Relaxed structures: R-3m Sr3V2O8(01-12) on I-42d CuInS2(110)

2 cells of Sr3V2O8(01-12) on 2 of CuInS2(110), with [01-1-1] along [1-10]; the film is strained by +4.4% and −0.5% in the plane and −1.6% along its normal. The learned potential PET-MAD placed the film on the substrate, for up to three pairs of terminations. DFT then relaxed up to 6 Å on each side of the interface, with the rest of the substrate held and the rest of the film rigid, and the same atoms of each slab alone.

The interface (24 Cu, 24 In, 80 O, 48 S, 30 Sr and 20 V atoms), relaxed in r2SCAN+rVV10:
226
Lattice="4.4591 6.3681 0 -9.0945 6.3681 0 0 0 57.6" pbc="T T F"
S 1.046 3.769 6.563
S -1.272 10.137 6.563
S -1.075 0.843 6.687
S -3.393 7.211 6.687
In -5.427 5.997 7.295
In 1.35 5.997 7.295
Cu -0.854 2.984 7.363
Cu -3.172 9.352 7.363
Cu -4.719 3.312 8.545
Cu 2.058 3.312 8.545
S -2.435 3.916 8.632
S -4.753 10.284 8.632
In -9.027 6.399 8.712
In -2.251 6.399 8.712
S -6.765 7.344 8.852
S 0.012 7.344 8.852
S -5.639 4.064 10.537
S 1.138 4.064 10.537
In -1.183 3.179 10.647
Cu -5.688 6.367 10.647
Cu 1.089 6.367 10.647
In -3.501 9.547 10.647
S -3.504 7.072 10.772
S 3.273 7.072 10.772
S -6.908 7.072 12.483
S -0.131 7.072 12.483
Cu 0 0 12.596
In -4.547 3.184 12.596
In 2.229 3.184 12.596
Cu -2.318 6.368 12.596
S -2.231 4.072 12.709
S -4.549 10.441 12.709
S -1.072 0.888 14.427
S -3.39 7.256 14.427
Cu -1.159 3.184 14.54
In -5.706 6.368 14.54
In 1.071 6.368 14.54
Cu -3.477 9.552 14.54
S 1.028 3.888 14.653
S -1.29 10.256 14.653
S -2.36 3.888 16.37
S -4.678 10.256 16.37
In 0 0 16.483
Cu -4.547 3.184 16.483
Cu 2.23 3.184 16.483
In -2.318 6.368 16.483
S -6.778 7.256 16.596
S -0.001 7.257 16.596
S -5.619 4.072 18.314
S 1.157 4.073 18.314
In -1.159 3.184 18.427
Cu -5.706 6.368 18.427
Cu 1.071 6.368 18.427
In -3.477 9.552 18.427
S -3.519 7.072 18.54
S 3.257 7.072 18.54
S -6.908 7.072 20.258
S -0.131 7.072 20.258
Cu 0 0 20.37
In -4.547 3.184 20.37
In 2.23 3.184 20.37
Cu -2.318 6.368 20.37
S -2.231 4.072 20.483
S -4.549 10.441 20.483
S -1.072 0.888 22.201
S -3.39 7.256 22.201
Cu -1.159 3.184 22.314
In -5.706 6.368 22.314
In 1.071 6.368 22.314
Cu -3.477 9.552 22.314
S 1.028 3.888 22.427
S -1.29 10.256 22.427
S -2.405 3.904 24.096
S -4.671 10.256 24.14
Cu -6.847 9.554 24.242
In -2.297 6.39 24.267
In 4.446 6.363 24.278
Cu -0.124 9.551 24.281
S -6.79 7.264 24.368
S 0.023 7.267 24.379
S 1.087 4.168 25.987
In -1.166 3.099 26.069
S -5.614 4.095 26.123
Cu -5.745 6.379 26.203
In -3.472 9.612 26.219
Cu 1.085 6.477 26.28
S -3.567 7.122 26.275
S 3.324 7.025 26.411
Cu -2.153 6.282 27.78
In -6.9 9.337 27.775
S -2.183 3.984 28.103
S -0.086 7.146 28.119
In -4.544 3.199 28.178
S -6.704 6.944 28.186
S -4.671 10.458 28.231
Cu -8.925 6.395 28.26
O 1.147 3.269 29.598
O -3.145 6.293 29.761
O -4.934 4.089 30.073
O -0.33 0.887 30.151
Sr -0.403 5.168 30.186
Sr -4.749 8.183 30.172
V 0.741 2.035 30.778
V -3.786 5.175 30.843
O 1.612 5.485 31.591
O -7.001 7.677 31.571
O -2.852 8.78 31.581
O -5.075 10.252 31.611
O -2.505 4.401 31.687
O -0.462 7.167 31.674
Sr -2.692 11.336 31.695
Sr 2.009 7.989 31.768
O -0.137 2.875 31.984
O -4.703 6.08 31.97
V 2.918 4.856 32.482
V -1.604 8.105 32.532
O 3.726 6.206 33.174
O -0.834 9.391 33.348
Sr -0.421 5.005 33.522
Sr -4.998 8.209 33.52
O 2.237 3.84 33.69
O -2.34 7.037 33.666
O -2.041 2.769 33.994
O -6.639 5.973 33.972
Sr 0.616 1.647 34.208
Sr -3.913 4.845 34.213
O 0.882 6.807 34.501
O -3.707 10.011 34.522
V 1.732 8.107 35.185
V -2.815 11.291 35.185
O 0.345 3.766 35.79
O -1.902 5.318 35.795
O -4.203 6.95 35.79
O -6.449 8.502 35.795
Sr 2.802 4.812 35.994
Sr -1.746 7.996 35.994
O -1.489 1.121 36.195
O -3.743 2.659 36.207
O -6.037 4.305 36.195
O -8.29 5.843 36.207
V -0.669 4.693 36.807
V -5.216 7.877 36.807
O 0.239 5.942 37.548
O -4.308 9.126 37.548
Sr 0.557 1.586 37.766
Sr -3.99 4.771 37.766
O -1.401 3.675 37.976
O -5.948 6.859 37.976
O 3.479 5.748 38.303
O -1.068 8.932 38.303
Sr 1.53 7.833 38.514
Sr -3.017 11.017 38.514
O 1.855 3.468 38.738
O -2.693 6.652 38.738
V 2.754 4.727 39.473
V -1.793 7.911 39.473
O -0.88 1.938 40.083
O -3.181 3.57 40.078
O -5.428 5.122 40.083
O -7.728 6.754 40.078
Sr -0.724 4.616 40.282
Sr -5.271 7.8 40.282
O 1.738 5.647 40.495
O -0.556 7.293 40.483
O -2.81 8.831 40.495
O -5.103 10.477 40.483
V 0.353 1.313 41.095
V -4.195 4.497 41.095
O 1.261 2.562 41.836
O -3.287 5.746 41.836
Sr 1.49 7.759 42.054
Sr -3.057 10.943 42.054
O -0.379 0.295 42.263
O -4.927 3.479 42.263
O -0.047 5.552 42.59
O -4.594 8.736 42.59
Sr 2.552 4.453 42.802
Sr -1.995 7.637 42.802
O -1.671 3.272 43.026
O -6.218 6.456 43.026
V -0.772 4.531 43.761
V -5.319 7.715 43.761
O 2.3 6.558 44.366
O 0.053 8.11 44.37
O -2.247 9.742 44.366
O -4.494 11.294 44.37
Sr 0.298 1.236 44.57
Sr -4.25 4.42 44.57
O 0.466 3.913 44.771
O -1.788 5.451 44.783
O -4.082 7.097 44.771
O -6.335 8.635 44.783
V 1.286 7.485 45.383
V -3.261 10.669 45.383
O -2.314 2.395 46.095
O -6.861 5.579 46.095
Sr 2.492 4.404 46.382
Sr -2.055 7.588 46.382
O 0.629 6.418 46.559
O -3.919 9.601 46.559
O 0.816 2.259 46.902
O -3.731 5.443 46.902
Sr -1.032 4.245 47.026
Sr -5.579 7.429 47.026
O 3.878 6.244 47.354
O -0.669 9.428 47.354
V 0.218 1.191 48.112
V -4.33 4.375 48.112
O -1.347 6.297 48.529
O -5.894 9.481 48.529
Sr 1.12 7.556 48.755
Sr -3.427 10.74 48.755
O -2.954 3.764 48.922
O -7.501 6.948 48.922
O -0.858 2.109 49.078
O -5.405 5.293 49.078
O 1.125 4.968 49.235
O -3.422 8.152 49.235
V 2.529 4.079 49.821
V -2.018 7.263 49.821
O -0.727 8.221 50.288
O -5.274 11.405 50.288
Sr -0.994 4.262 50.355
Sr -5.541 7.446 50.355
O -2.44 6.164 51.034
O -6.987 9.348 51.034

The strained slab of R-3m Sr3V2O8(01-12) alone (80 O, 30 Sr and 20 V atoms), relaxed in r2SCAN+rVV10:
130
Lattice="4.4591 6.3681 0 -9.0945 6.3681 0 0 0 34.56" pbc="T T F"
O 0.979 3.109 6.531
O -3.508 6.269 6.548
Sr -0.43 5.016 7.191
Sr -4.943 8.182 7.193
O -0.668 1.01 7.287
O -5.205 4.199 7.292
V 0.603 1.996 7.747
V -3.932 5.175 7.766
O -7.063 7.491 8.307
O -2.521 4.304 8.363
O -0.557 7.161 8.483
O -5.111 10.332 8.478
O 1.523 5.49 8.643
O -3.015 8.686 8.647
Sr 1.931 8.062 8.821
Sr -2.624 11.261 8.81
O -4.622 6.136 9.049
O -0.073 2.934 9.055
V 2.901 4.874 9.449
V -1.64 8.066 9.457
O 3.695 6.189 10.215
O -0.848 9.377 10.231
Sr -0.402 5.013 10.529
Sr -4.955 8.205 10.531
O 2.311 3.801 10.657
O -2.234 6.987 10.658
O -2.062 2.839 11.01
O -6.619 6.025 11.004
Sr 0.616 1.663 11.191
Sr -3.92 4.851 11.187
O 0.893 6.854 11.47
O -3.658 10.038 11.476
V 1.744 8.136 12.184
V -2.804 11.32 12.184
O 0.356 3.794 12.789
O -1.891 5.346 12.794
O -4.191 6.978 12.789
O -6.438 8.53 12.794
Sr 2.813 4.841 12.993
Sr -1.734 8.025 12.993
O -1.478 1.15 13.194
O -3.732 2.687 13.206
O -6.025 4.334 13.194
O -8.279 5.871 13.206
V -0.658 4.722 13.806
V -5.205 7.906 13.806
O 0.25 5.971 14.547
O -4.297 9.155 14.547
Sr 0.568 1.615 14.765
Sr -3.979 4.799 14.765
O -1.39 3.704 14.975
O -5.937 6.888 14.975
O 3.49 5.777 15.301
O -1.057 8.961 15.301
Sr 1.542 7.862 15.513
Sr -3.006 11.046 15.513
O 1.866 3.497 15.737
O -2.681 6.681 15.737
V 2.765 4.755 16.472
V -1.782 7.94 16.472
O -0.869 1.966 17.081
O -3.17 3.598 17.077
O -5.416 5.151 17.081
O -7.717 6.782 17.077
Sr -0.713 4.645 17.281
Sr -5.26 7.829 17.281
O 1.749 5.675 17.494
O -0.545 7.322 17.482
O -2.798 8.859 17.494
O -5.092 10.506 17.482
V 0.364 1.342 18.094
V -4.183 4.526 18.094
O 1.272 2.591 18.835
O -3.275 5.775 18.835
Sr 1.502 7.787 19.053
Sr -3.046 10.971 19.053
O -0.368 0.324 19.262
O -4.915 3.508 19.262
O -0.035 5.581 19.589
O -4.583 8.765 19.589
Sr 2.563 4.482 19.8
Sr -1.984 7.666 19.8
O -1.66 3.301 20.025
O -6.207 6.485 20.025
V -0.76 4.56 20.76
V -5.308 7.744 20.76
O 2.311 6.586 21.365
O 0.064 8.139 21.369
O -2.236 9.77 21.365
O -4.483 11.323 21.369
Sr 0.309 1.265 21.569
Sr -4.238 4.449 21.569
O 0.477 3.942 21.77
O -1.777 5.479 21.782
O -4.07 7.126 21.77
O -6.324 8.663 21.782
V 1.298 7.514 22.382
V -3.25 10.698 22.382
O -2.302 2.424 23.094
O -6.85 5.608 23.094
Sr 2.503 4.433 23.38
Sr -2.044 7.617 23.38
O 0.64 6.446 23.558
O -3.907 9.63 23.558
O 0.828 2.288 23.901
O -3.72 5.472 23.901
Sr -1.021 4.274 24.025
Sr -5.568 7.458 24.025
O 3.89 6.273 24.352
O -0.658 9.457 24.352
V 0.229 1.22 25.11
V -4.318 4.404 25.11
O -1.335 6.325 25.528
O -5.882 9.509 25.528
Sr 1.132 7.585 25.754
Sr -3.416 10.769 25.754
O -2.942 3.793 25.921
O -7.49 6.977 25.921
O -0.847 2.138 26.077
O -5.394 5.322 26.077
O 1.137 4.997 26.234
O -3.41 8.181 26.234
V 2.541 4.107 26.82
V -2.006 7.291 26.82
O -0.715 8.249 27.287
O -5.262 11.434 27.287
Sr -0.983 4.29 27.354
Sr -5.53 7.474 27.354
O -2.428 6.193 28.033
O -6.976 9.377 28.033
